Relaxed structures from a DFT study of the reaction N-AlMe(OiPr)* + NH3 → N-Al(NH2)(OiPr)* + CH4 (co-reactant's ligand exchange; following N-H* + AlMe2(OiPr) → N-AlMe(OiPr)* + CH4; the grafted Al is bonded to one N and two NH2 of the surface) on β-Si3N4(0001) with 6.0 NH2 and 6.0 NH per nm²

They can include metastable forms and reference structures, such as a clean host or a free molecule. Learned potentials proposed many of the starting structures, and made any amorphous part.

A slab (AlC4H54N69OSi45), relaxed in r2SCAN+rVV10 with the first 60 atoms held:
174
Lattice="13.1581 0 0 -6.5791 11.3953 0 0 0 25" pbc="T T F"
H 10.907 0.976 6
H 6.859 1.361 6
H 1.971 1.461 6
H 4.328 4.775 6
H 0.28 5.159 6
H 8.55 5.26 6
H -2.251 8.573 6
H 6.859 8.958 6
H 1.971 9.058 6
H 4.546 1.866 6.36
H -0.657 2.727 6.36
H 9.269 3.005 6.359
H -2.033 5.664 6.36
H 5.922 6.525 6.36
H 2.689 6.803 6.359
H 4.546 9.463 6.36
H -0.657 10.323 6.36
H -3.89 10.602 6.359
N 8.772 0 7.197
Si 10.487 0.212 7.197
Si 7.731 1.379 7.197
Si 1.52 2.207 7.197
N -0.203 2.392 7.197
N 4.609 2.426 7.197
N 8.752 2.779 7.197
N 2.193 3.798 7.197
Si 3.908 4.011 7.197
Si 1.152 5.177 7.197
Si 8.099 6.006 7.197
N -1.97 6.225 7.197
N 6.376 6.191 7.197
N 2.173 6.577 7.197
N -4.386 7.597 7.197
Si -2.672 7.809 7.197
Si 7.731 8.975 7.197
Si 1.52 9.804 7.197
N -0.203 9.989 7.197
N 4.609 10.023 7.197
N -4.406 10.375 7.197
N 4.386 0 8.649
N 10.985 1.02 8.649
N 1.97 1.372 8.649
N 6.783 1.406 8.649
Si 5.059 1.591 8.649
Si -1.152 2.42 8.649
Si 9.251 3.586 8.649
N -2.193 3.799 8.649
N 4.406 4.818 8.649
N 0.203 5.205 8.649
N 8.549 5.171 8.649
Si -1.52 5.389 8.649
Si 5.427 6.218 8.649
Si 2.672 7.384 8.649
N 4.386 7.597 8.649
N -2.173 8.617 8.649
N 1.97 8.969 8.649
N 6.782 9.003 8.649
Si 5.059 9.188 8.649
Si -1.152 10.017 8.649
Si -3.908 11.183 8.649
N 8.774 0.002 10.123
Si 10.497 0.2 10.097
Si 7.742 1.393 10.099
Si 1.508 2.208 10.099
N -0.215 2.4 10.088
N 4.615 2.407 10.092
N 8.756 2.801 10.096
N 2.192 3.798 10.125
Si 3.914 3.998 10.103
Si 1.157 5.186 10.101
Si 8.085 6.01 10.102
N -1.963 6.216 10.094
N 6.361 6.195 10.099
N 2.184 6.586 10.093
N -4.389 7.603 10.14
Si -2.667 7.8 10.105
Si 7.729 8.99 10.106
Si 1.511 9.808 10.092
N -0.216 9.977 10.099
N 4.611 10.006 10.102
N -4.399 10.387 10.097
N 10.994 1.013 11.535
N 1.962 1.372 11.549
N 6.798 1.407 11.549
Si 5.079 1.566 11.543
Si -1.162 2.417 11.546
Si 2.681 7.394 11.544
N 1.975 8.972 11.537
Si 9.245 3.614 11.558
N -2.192 3.808 11.647
N 4.41 4.795 11.556
N 0.218 5.24 11.559
N 8.533 5.192 11.561
Si -1.505 5.396 11.561
Si 5.416 6.201 11.561
N -2.171 8.595 11.568
N 6.78 9.024 11.563
Si 5.049 9.21 11.596
Si -1.145 9.987 11.57
Si -3.906 11.196 11.557
N 4.39 7.596 11.658
N -2.182 11.372 11.655
N -0.135 2.445 12.911
N 4.568 2.415 12.918
N 8.745 2.743 12.939
N 6.421 6.23 12.942
N -2.033 6.258 12.945
N 2.19 6.53 12.943
N -4.416 10.332 12.95
Si 10.51 0.224 13.004
Si 7.727 1.375 13.012
Si 1.555 2.22 13.008
Si 3.916 3.982 13.022
Si 1.156 5.161 13.016
Si 8.108 6.011 13.032
Si -2.697 7.829 13.032
Si 7.707 8.976 13.01
Si 1.592 9.834 12.977
N -0.116 9.987 12.955
N 4.541 10.029 12.994
N 2.205 3.809 13.144
N 8.792 0.023 13.167
N 8.745 7.614 13.22
H 4.164 1.791 13.613
H 9.533 2.641 13.585
H -0.465 3.133 13.588
H -2.45 5.616 13.619
H 2.923 6.552 13.647
H -3.648 10.267 13.619
H -0.441 10.694 13.618
H 5.939 6.612 13.755
N 10.937 1.251 14.326
N 6.731 1.27 14.423
N 2.123 1.422 14.423
H 11.915 1.496 14.398
N 0.163 5.091 14.425
N 8.696 5.171 14.416
H 1.892 8.014 14.433
N -2.257 8.745 14.43
N 2.226 8.974 14.399
H 8.44 4.201 14.532
N 4.499 4.589 14.51
H 5.513 4.558 14.514
N 6.673 9.156 14.475
H 1.872 0.469 14.625
H 6.037 1.99 14.572
H -0.515 5.825 14.565
H -1.278 8.957 14.558
Al 4.419 9.118 14.634
H 6.734 10.139 14.738
H 4.257 5.536 14.79
H 10.581 0.962 15.223
O 4.554 7.408 15.164
H 7.08 8.629 15.244
H 1.912 9.445 15.243
H 7.245 1.08 15.273
H 2.224 1.991 15.25
H 0.654 4.863 15.279
H 8.694 5.674 15.289
H -2.688 8.439 15.291
H 6.91 6.557 16.06
H 3.337 10.944 16.154
C 4.175 10.247 16.275
H 5.83 5.22 16.471
C 4.899 7.196 16.535
H 5.03 10.848 16.604
C 6.084 6.252 16.707
H 3.347 5.742 16.881
H 5.208 8.15 16.979
H 3.891 9.63 17.134
H 2.859 7.416 17.209
C 3.678 6.698 17.295
H 6.432 6.288 17.742
H 3.901 6.555 18.355

A slab (AlC4H54N69OSi45), relaxed in r2SCAN+rVV10 with the first 60 atoms held:
174
Lattice="13.1581 0 0 -6.5791 11.3953 0 0 0 25" pbc="T T F"
H 10.907 0.976 6
H 6.859 1.361 6
H 1.971 1.461 6
H 4.328 4.775 6
H 0.28 5.159 6
H 8.55 5.26 6
H -2.251 8.573 6
H 6.859 8.958 6
H 1.971 9.058 6
H 4.546 1.866 6.36
H -0.657 2.727 6.36
H 9.269 3.005 6.359
H -2.033 5.664 6.36
H 5.922 6.525 6.36
H 2.689 6.803 6.359
H 4.546 9.463 6.36
H -0.657 10.323 6.36
H -3.89 10.602 6.359
N 8.772 0 7.197
Si 10.487 0.212 7.197
Si 7.731 1.379 7.197
Si 1.52 2.207 7.197
N -0.203 2.392 7.197
N 4.609 2.426 7.197
N 8.752 2.779 7.197
N 2.193 3.798 7.197
Si 3.908 4.011 7.197
Si 1.152 5.177 7.197
Si 8.099 6.006 7.197
N -1.97 6.225 7.197
N 6.376 6.191 7.197
N 2.173 6.577 7.197
N -4.386 7.597 7.197
Si -2.672 7.809 7.197
Si 7.731 8.975 7.197
Si 1.52 9.804 7.197
N -0.203 9.989 7.197
N 4.609 10.023 7.197
N -4.406 10.375 7.197
N 4.386 0 8.649
N 10.985 1.02 8.649
N 1.97 1.372 8.649
N 6.783 1.406 8.649
Si 5.059 1.591 8.649
Si -1.152 2.42 8.649
Si 9.251 3.586 8.649
N -2.193 3.799 8.649
N 4.406 4.818 8.649
N 0.203 5.205 8.649
N 8.549 5.171 8.649
Si -1.52 5.389 8.649
Si 5.427 6.218 8.649
Si 2.672 7.384 8.649
N 4.386 7.597 8.649
N -2.173 8.617 8.649
N 1.97 8.969 8.649
N 6.782 9.003 8.649
Si 5.059 9.188 8.649
Si -1.152 10.017 8.649
Si -3.908 11.183 8.649
N 8.774 0.002 10.125
Si 10.497 0.2 10.097
Si 7.743 1.393 10.099
Si 1.508 2.208 10.1
N -0.215 2.4 10.088
N 4.615 2.407 10.092
N 8.756 2.801 10.096
N 2.192 3.798 10.124
Si 3.914 3.998 10.103
Si 1.157 5.186 10.101
Si 8.085 6.01 10.102
N -1.962 6.216 10.094
N 6.361 6.195 10.098
N 2.183 6.586 10.092
N -4.389 7.603 10.141
Si -2.667 7.8 10.105
Si 7.729 8.99 10.107
Si 1.511 9.808 10.091
N -0.216 9.977 10.098
N 4.612 10.006 10.102
N -4.399 10.387 10.097
N 10.995 1.012 11.535
N 1.962 1.372 11.55
N 6.798 1.408 11.55
Si 5.079 1.566 11.543
Si -1.162 2.417 11.546
Si 2.681 7.394 11.543
N 1.975 8.972 11.537
Si 9.245 3.614 11.558
N -2.192 3.808 11.647
N 4.411 4.794 11.556
N 0.218 5.241 11.56
N 8.533 5.192 11.561
Si -1.505 5.397 11.561
Si 5.416 6.201 11.561
N -2.171 8.595 11.569
N 6.78 9.025 11.564
Si 5.049 9.209 11.596
Si -1.146 9.987 11.57
Si -3.905 11.196 11.556
N 4.39 7.596 11.657
N -2.182 11.372 11.654
N -0.134 2.448 12.911
N 4.567 2.414 12.918
N 8.747 2.742 12.939
N 6.421 6.231 12.942
N -2.034 6.258 12.944
N 2.191 6.529 12.943
N -4.412 10.332 12.949
Si 10.511 0.223 13.005
Si 7.727 1.375 13.013
Si 1.555 2.221 13.008
Si 3.917 3.983 13.024
Si 1.156 5.161 13.017
Si 8.107 6.011 13.032
Si -2.698 7.829 13.032
Si 7.707 8.978 13.012
Si 1.593 9.835 12.975
N -0.116 9.988 12.955
N 4.538 10.027 12.994
N 2.206 3.81 13.147
N 8.792 0.024 13.168
N 8.744 7.614 13.221
H 4.156 1.79 13.61
H 9.535 2.64 13.585
H -0.465 3.136 13.587
H -2.453 5.617 13.618
H 2.924 6.549 13.646
H -3.643 10.262 13.616
H -0.439 10.697 13.617
H 5.939 6.617 13.754
N 10.94 1.249 14.327
N 6.732 1.27 14.424
N 2.122 1.419 14.422
H 11.917 1.495 14.396
N 0.163 5.094 14.425
N 8.697 5.169 14.414
H 1.893 8.009 14.42
N -2.257 8.746 14.429
N 2.225 8.97 14.396
H 8.442 4.199 14.525
N 4.504 4.589 14.51
H 5.518 4.555 14.511
N 6.674 9.163 14.474
H 1.882 0.461 14.612
H 6.032 1.985 14.569
H -0.519 5.825 14.563
H -1.278 8.961 14.555
Al 4.401 9.117 14.634
H 6.717 10.15 14.722
H 4.267 5.538 14.788
H 10.586 0.958 15.224
O 4.548 7.408 15.166
H 1.904 9.433 15.242
H 7.246 1.086 15.275
H 2.216 1.981 15.255
H 0.649 4.862 15.28
H 8.684 5.669 15.29
H -2.685 8.44 15.292
H 7.091 8.656 15.251
H 6.929 6.596 16.026
H 3.324 10.945 16.154
C 4.158 10.245 16.275
H 5.876 5.241 16.449
C 4.916 7.202 16.531
H 5.015 10.839 16.611
C 6.118 6.277 16.684
H 3.398 5.72 16.908
H 5.217 8.161 16.971
H 3.868 9.623 17.13
H 2.882 7.385 17.236
C 3.716 6.685 17.312
H 6.481 6.314 17.714
H 3.959 6.551 18.369

A slab (AlC4H54N69OSi45), relaxed in r2SCAN+rVV10 with the first 60 atoms held:
174
Lattice="13.1581 0 0 -6.5791 11.3953 0 0 0 25" pbc="T T F"
H 10.907 0.976 6
H 6.859 1.361 6
H 1.971 1.461 6
H 4.328 4.775 6
H 0.28 5.159 6
H 8.55 5.26 6
H -2.251 8.573 6
H 6.859 8.958 6
H 1.971 9.058 6
H 4.546 1.866 6.36
H -0.657 2.727 6.36
H 9.269 3.005 6.359
H -2.033 5.664 6.36
H 5.922 6.525 6.36
H 2.689 6.803 6.359
H 4.546 9.463 6.36
H -0.657 10.323 6.36
H -3.89 10.602 6.359
N 8.772 0 7.197
Si 10.487 0.212 7.197
Si 7.731 1.379 7.197
Si 1.52 2.207 7.197
N -0.203 2.392 7.197
N 4.609 2.426 7.197
N 8.752 2.779 7.197
N 2.193 3.798 7.197
Si 3.908 4.011 7.197
Si 1.152 5.177 7.197
Si 8.099 6.006 7.197
N -1.97 6.225 7.197
N 6.376 6.191 7.197
N 2.173 6.577 7.197
N -4.386 7.597 7.197
Si -2.672 7.809 7.197
Si 7.731 8.975 7.197
Si 1.52 9.804 7.197
N -0.203 9.989 7.197
N 4.609 10.023 7.197
N -4.406 10.375 7.197
N 4.386 0 8.649
N 10.985 1.02 8.649
N 1.97 1.372 8.649
N 6.783 1.406 8.649
Si 5.059 1.591 8.649
Si -1.152 2.42 8.649
Si 9.251 3.586 8.649
N -2.193 3.799 8.649
N 4.406 4.818 8.649
N 0.203 5.205 8.649
N 8.549 5.171 8.649
Si -1.52 5.389 8.649
Si 5.427 6.218 8.649
Si 2.672 7.384 8.649
N 4.386 7.597 8.649
N -2.173 8.617 8.649
N 1.97 8.969 8.649
N 6.782 9.003 8.649
Si 5.059 9.188 8.649
Si -1.152 10.017 8.649
Si -3.908 11.183 8.649
N 8.773 -0.001 10.119
Si 10.493 0.195 10.098
Si 7.738 1.384 10.094
Si 1.503 2.21 10.1
N -0.222 2.4 10.09
N 4.613 2.411 10.095
N 8.746 2.796 10.099
N 2.193 3.799 10.132
Si 3.915 4 10.103
Si 1.158 5.188 10.1
Si 8.088 6.007 10.105
N -1.964 6.214 10.096
N 6.364 6.189 10.094
N 2.188 6.58 10.087
N -4.38 7.597 10.139
Si -2.658 7.805 10.106
Si 7.741 8.985 10.104
Si 1.504 9.803 10.095
N -0.219 9.996 10.103
N 4.628 10.009 10.097
N -4.395 10.387 10.098
N 10.983 1.006 11.545
N 6.785 1.403 11.543
Si -1.188 2.418 11.538
Si 2.677 7.396 11.542
N 1.966 8.964 11.526
N 1.944 1.378 11.555
Si 5.067 1.582 11.552
Si 9.216 3.596 11.572
N 4.429 4.788 11.562
N 0.207 5.214 11.551
N 8.525 5.181 11.569
Si -1.512 5.38 11.554
Si 5.425 6.204 11.56
N 4.396 7.592 11.644
N -2.156 8.61 11.563
N 6.809 9.011 11.564
Si 5.086 9.182 11.561
Si -1.12 10.012 11.604
Si -3.909 11.204 11.555
N 10.935 3.802 11.651
N -2.192 11.393 11.663
N -0.19 2.448 12.907
N -2.012 6.249 12.946
N 6.433 6.235 12.945
N 2.193 6.493 12.909
N 4.594 10.047 12.945
N -4.403 10.33 12.939
Si 10.491 0.215 13.008
Si 7.727 1.294 12.981
Si 1.492 2.22 13.004
N 4.564 2.434 12.954
N 8.703 2.707 12.96
Si 3.898 4.015 13.021
Si 1.147 5.15 13.008
Si 8.126 6.023 13.031
Si -2.662 7.826 13.005
Si 7.73 8.97 13.034
Si 1.531 9.773 13.001
N -0.157 10.03 13.001
N 2.213 11.366 13.137
N 2.195 3.787 13.171
N -4.361 7.616 13.211
H 4.097 1.798 13.6
H 9.479 2.635 13.622
H -0.531 3.1 13.61
H -2.466 5.619 13.609
H 2.954 6.439 13.586
H 6.082 6.909 13.624
H 4.099 9.429 13.599
H -3.788 10.51 13.725
N 2.234 8.93 14.336
N 6.699 1.13 14.424
N 10.897 1.134 14.418
N 1.925 1.399 14.434
N 4.335 4.922 14.423
N 0.153 5.076 14.419
N 8.7 5.185 14.429
H 1.955 7.959 14.387
N 6.744 8.901 14.443
H 6.027 1.888 14.509
H -0.562 5.777 14.538
N -2.018 8.64 14.465
H 1.536 0.493 14.635
H 11.873 1.349 14.561
H 8.399 4.23 14.556
H 5.312 5.137 14.561
H 6.018 9.592 14.564
H -1.17 8.142 14.734
Al -0.874 10.595 14.656
H -2.671 8.538 15.237
H 1.911 9.39 15.185
H 10.481 0.766 15.264
H 7.28 1.112 15.26
H 2.042 1.948 15.27
H 3.891 4.633 15.283
H 0.64 4.885 15.283
H 8.653 5.71 15.291
H 7.202 8.661 15.309
H 4.082 1.066 15.652
H -3.353 10.939 15.703
C -2.356 11.384 15.731
O 0.236 10.047 15.927
H 0.286 7.422 16.368
H -1.985 11.206 16.749
C -0.063 9.421 17.144
C 0.594 8.044 17.213
H 1.682 8.14 17.17
H -1.154 9.277 17.246
H 0.329 7.525 18.137
H 1.478 10.463 18.222
C 0.4 10.3 18.3
H -0.096 11.271 18.26
H 0.187 9.84 19.268

A slab (AlC4H54N69OSi45), relaxed in r2SCAN+rVV10 with the first 60 atoms held:
174
Lattice="13.1581 0 0 -6.5791 11.3953 0 0 0 25" pbc="T T F"
H 10.907 0.976 6
H 6.859 1.361 6
H 1.971 1.461 6
H 4.328 4.775 6
H 0.28 5.159 6
H 8.55 5.26 6
H -2.251 8.573 6
H 6.859 8.958 6
H 1.971 9.058 6
H 4.546 1.866 6.36
H -0.657 2.727 6.36
H 9.268 3.005 6.359
H -2.033 5.664 6.36
H 5.922 6.525 6.36
H 2.69 6.803 6.359
H 4.546 9.463 6.36
H -0.657 10.323 6.36
H -3.89 10.602 6.359
N 8.772 0 7.197
Si 10.487 0.212 7.197
Si 7.731 1.378 7.197
Si 1.52 2.207 7.197
N -0.203 2.392 7.197
N 4.609 2.426 7.197
N 8.752 2.779 7.197
N 2.193 3.798 7.197
Si 3.908 4.011 7.197
Si 1.152 5.177 7.197
Si 8.099 6.006 7.197
N -1.97 6.225 7.197
N 6.376 6.19 7.197
N 2.173 6.577 7.197
N -4.386 7.597 7.197
Si -2.672 7.809 7.197
Si 7.731 8.975 7.197
Si 1.52 9.804 7.197
N -0.203 9.989 7.197
N 4.609 10.023 7.197
N -4.406 10.375 7.197
N 4.386 0 8.649
N 10.985 1.02 8.649
N 1.97 1.372 8.649
N 6.782 1.406 8.649
Si 5.059 1.591 8.649
Si -1.152 2.42 8.649
Si 9.251 3.586 8.649
N -2.193 3.798 8.649
N 4.406 4.818 8.649
N 0.203 5.205 8.649
N 8.549 5.171 8.649
Si -1.52 5.39 8.649
Si 5.427 6.218 8.649
Si 2.672 7.384 8.649
N 4.386 7.597 8.649
N -2.173 8.617 8.649
N 1.97 8.969 8.649
N 6.782 9.003 8.649
Si 5.059 9.188 8.649
Si -1.152 10.017 8.649
Si -3.908 11.183 8.649
Si 10.495 0.197 10.099
Si 7.74 1.384 10.093
Si 1.505 2.209 10.104
N -0.222 2.402 10.092
N 4.616 2.412 10.099
N 8.751 2.795 10.1
N 2.192 3.799 10.127
Si 3.912 3.999 10.103
Si 1.157 5.186 10.102
Si 8.084 6.005 10.104
N -1.961 6.215 10.099
N 6.36 6.186 10.097
N 2.185 6.582 10.089
N -4.381 7.594 10.134
Si -2.661 7.803 10.1
Si 7.741 8.984 10.101
Si 1.507 9.802 10.096
N -0.216 9.996 10.1
N 4.625 10.009 10.096
N -4.395 10.385 10.097
N 2.196 11.394 10.121
N 10.985 1.012 11.545
N 6.791 1.396 11.546
Si -1.183 2.427 11.541
Si 2.669 7.392 11.55
N -2.164 8.618 11.548
N 1.965 8.965 11.532
N 1.948 1.378 11.557
Si 5.071 1.583 11.556
Si 9.223 3.598 11.57
N 4.42 4.785 11.563
N 0.21 5.212 11.556
N 8.523 5.177 11.566
Si -1.506 5.396 11.567
Si 5.417 6.197 11.562
N 4.39 7.589 11.649
N 6.803 9.002 11.556
Si 5.083 9.176 11.555
Si -1.125 10.014 11.593
Si -3.909 11.202 11.555
N 4.39 0 11.66
N 10.94 3.814 11.66
N -0.197 2.446 12.917
N 6.423 6.22 12.948
N 2.176 6.498 12.922
N 4.603 10.049 12.941
N -4.389 10.303 12.925
Si 10.501 0.218 13.006
Si 7.74 1.297 12.979
Si 1.483 2.199 13.028
N 4.588 2.44 12.963
N 8.714 2.708 12.957
Si 3.895 4.009 13.026
Si 1.15 5.135 13.015
Si 8.115 6.012 13.028
N -1.996 6.287 12.959
Si -2.692 7.849 12.987
Si 7.721 8.965 13.024
Si 1.526 9.781 12.998
N -0.16 10.027 12.993
N 2.222 11.363 13.141
N 2.197 3.768 13.163
N -4.383 7.604 13.19
H 9.489 2.639 13.62
H -0.527 3.12 13.606
H -2.437 5.655 13.629
H 2.937 6.449 13.6
H 6.074 6.895 13.628
H 4.116 9.423 13.591
H 4.29 1.79 13.691
H -3.873 10.567 13.758
N 2.223 8.945 14.344
N 6.753 1.126 14.446
N 10.898 1.132 14.421
N 4.313 4.939 14.418
N 0.164 5.047 14.427
N 8.699 5.184 14.428
N -2.129 8.736 14.445
N 6.744 8.908 14.442
H 1.06 0.528 14.498
N 1.673 1.337 14.497
H 1.918 7.993 14.488
H 11.862 1.398 14.563
H 6.08 1.879 14.554
H 8.403 4.228 14.56
H 5.289 5.151 14.569
H -0.504 5.773 14.624
H 6.027 9.607 14.566
Al -0.922 10.558 14.626
H 2.598 0.991 14.739
H -1.411 8.163 14.883
O 4.242 0.155 15.135
H -2.887 8.792 15.121
H 2.16 9.462 15.209
H 10.493 0.769 15.273
H 7.372 1.142 15.252
H 3.86 4.644 15.271
H 0.61 4.687 15.257
H 8.645 5.712 15.287
H 7.214 8.678 15.305
H 4.819 2.658 16.043
H 0.325 8.82 16.145
H 3.067 2.426 16.194
C -0.065 9.833 16.285
C 4.237 0.614 16.491
C 4.038 2.123 16.589
H 0.762 10.417 16.71
H 2.182 0.067 16.86
H 5.21 0.396 16.95
H -0.807 9.756 17.089
H -3.224 10.182 17.233
C -3.408 11.258 17.277
H 4.097 2.433 17.636
H 3.169 0.163 18.328

A slab (AlC4H57N70OSi45), relaxed in r2SCAN+rVV10 with the first 60 atoms held:
178
Lattice="13.1581 0 0 -6.5791 11.3953 0 0 0 25" pbc="T T F"
H 10.907 0.976 6
H 6.859 1.361 6
H 1.971 1.461 6
H 4.328 4.775 6
H 0.28 5.159 6
H 8.55 5.26 6
H -2.251 8.573 6
H 6.859 8.958 6
H 1.971 9.058 6
H 4.546 1.866 6.36
H -0.657 2.727 6.36
H 9.268 3.005 6.359
H -2.033 5.664 6.36
H 5.922 6.525 6.36
H 2.69 6.803 6.359
H 4.546 9.463 6.36
H -0.657 10.323 6.36
H -3.89 10.602 6.359
N 8.772 0 7.197
Si 10.487 0.212 7.197
Si 7.731 1.378 7.197
Si 1.52 2.207 7.197
N -0.203 2.392 7.197
N 4.609 2.426 7.197
N 8.752 2.779 7.197
N 2.193 3.798 7.197
Si 3.908 4.011 7.197
Si 1.152 5.177 7.197
Si 8.099 6.006 7.197
N -1.97 6.225 7.197
N 6.376 6.19 7.197
N 2.173 6.577 7.197
N -4.386 7.597 7.197
Si -2.672 7.809 7.197
Si 7.731 8.975 7.197
Si 1.52 9.804 7.197
N -0.203 9.989 7.197
N 4.609 10.023 7.197
N -4.406 10.375 7.197
N 4.386 0 8.649
N 10.985 1.02 8.649
N 1.97 1.372 8.649
N 6.782 1.406 8.649
Si 5.059 1.591 8.649
Si -1.152 2.42 8.649
Si 9.251 3.586 8.649
N -2.193 3.798 8.649
N 4.406 4.818 8.649
N 0.203 5.205 8.649
N 8.549 5.171 8.649
Si -1.52 5.39 8.649
Si 5.427 6.218 8.649
Si 2.672 7.384 8.649
N 4.386 7.597 8.649
N -2.173 8.617 8.649
N 1.97 8.969 8.649
N 6.782 9.003 8.649
Si 5.059 9.188 8.649
Si -1.152 10.017 8.649
Si -3.908 11.183 8.649
Si 10.494 0.197 10.098
Si 7.739 1.384 10.094
Si 1.505 2.208 10.104
N -0.222 2.403 10.091
N 4.615 2.412 10.097
N 8.752 2.794 10.099
N 2.192 3.798 10.127
Si 3.912 3.999 10.102
Si 1.156 5.186 10.101
Si 8.085 6.006 10.104
N -1.961 6.216 10.099
N 6.361 6.186 10.096
N 2.184 6.582 10.089
N -4.381 7.595 10.135
Si -2.659 7.805 10.102
Si 7.742 8.984 10.101
Si 1.505 9.802 10.096
N -0.218 9.995 10.102
N 4.625 10.009 10.096
N -4.395 10.386 10.097
N 2.195 11.393 10.121
N 10.988 1.012 11.545
N 6.79 1.399 11.546
Si -1.182 2.428 11.54
Si 2.669 7.391 11.549
N 1.963 8.963 11.532
N 1.944 1.377 11.558
Si 5.071 1.583 11.554
Si 9.223 3.597 11.569
N 4.419 4.785 11.561
N 0.209 5.212 11.555
N 8.523 5.176 11.566
Si -1.508 5.396 11.566
Si 5.417 6.197 11.561
N 4.389 7.588 11.647
N -2.161 8.616 11.552
N 6.804 9.002 11.557
Si 5.083 9.174 11.554
Si -1.125 10.014 11.598
Si -3.909 11.202 11.556
N 4.389 0.001 11.66
N 10.939 3.813 11.659
N -0.199 2.449 12.92
N 6.424 6.223 12.946
N 2.175 6.499 12.922
N 4.599 10.041 12.94
N -4.389 10.303 12.926
Si 10.501 0.212 12.999
Si 7.736 1.292 12.985
Si 1.481 2.199 13.029
N 4.574 2.439 12.957
N 8.716 2.703 12.955
Si 3.89 4.011 13.023
Si 1.147 5.138 13.015
Si 8.116 6.013 13.026
N -1.997 6.283 12.959
Si -2.685 7.849 12.997
Si 7.724 8.963 13.024
Si 1.526 9.782 12.997
N -0.157 10.04 12.995
N 2.226 11.362 13.138
N 2.193 3.769 13.165
N -4.379 7.602 13.195
H 9.483 2.651 13.625
H -0.524 3.133 13.602
H -2.428 5.65 13.633
H 2.936 6.447 13.6
H 6.077 6.899 13.625
H 4.102 9.416 13.583
H 4.263 1.789 13.68
H -3.85 10.547 13.751
N 2.224 8.947 14.346
N 6.738 1.136 14.439
N 10.934 1.094 14.439
N 4.312 4.944 14.413
N 0.159 5.049 14.427
N 8.683 5.17 14.43
N -2.121 8.738 14.441
N 6.742 8.904 14.44
H 1.071 0.516 14.485
N 1.671 1.334 14.496
H 11.91 1.357 14.502
H 6.034 1.87 14.461
H 1.918 7.995 14.489
H 8.339 4.227 14.552
H 5.288 5.156 14.555
H -0.5 5.783 14.625
H 6.019 9.599 14.551
Al -0.877 10.637 14.634
H 2.599 0.993 14.741
H -1.357 8.211 14.858
O 4.245 0.176 15.139
H -2.854 8.774 15.144
H 7.349 1.305 15.249
H 2.141 9.467 15.208
H 10.67 0.564 15.263
H 3.869 4.639 15.268
H 0.616 4.699 15.257
H 8.604 5.707 15.284
H 7.218 8.7 15.306
H 9.558 2.305 15.935
H 4.84 2.683 16.025
H 3.083 2.459 16.169
H 0.326 8.848 16.152
C -0.052 9.866 16.289
C 4.249 0.649 16.49
N 8.748 2.245 16.549
C 4.053 2.159 16.572
H 0.779 10.449 16.708
H 2.197 0.109 16.878
H 5.226 0.438 16.945
H 8.543 3.186 16.864
H -0.797 9.799 17.091
H -3.209 10.225 17.251
C -3.391 11.301 17.29
H 9.042 1.729 17.371
H 4.106 2.48 17.616
H 3.195 0.214 18.338
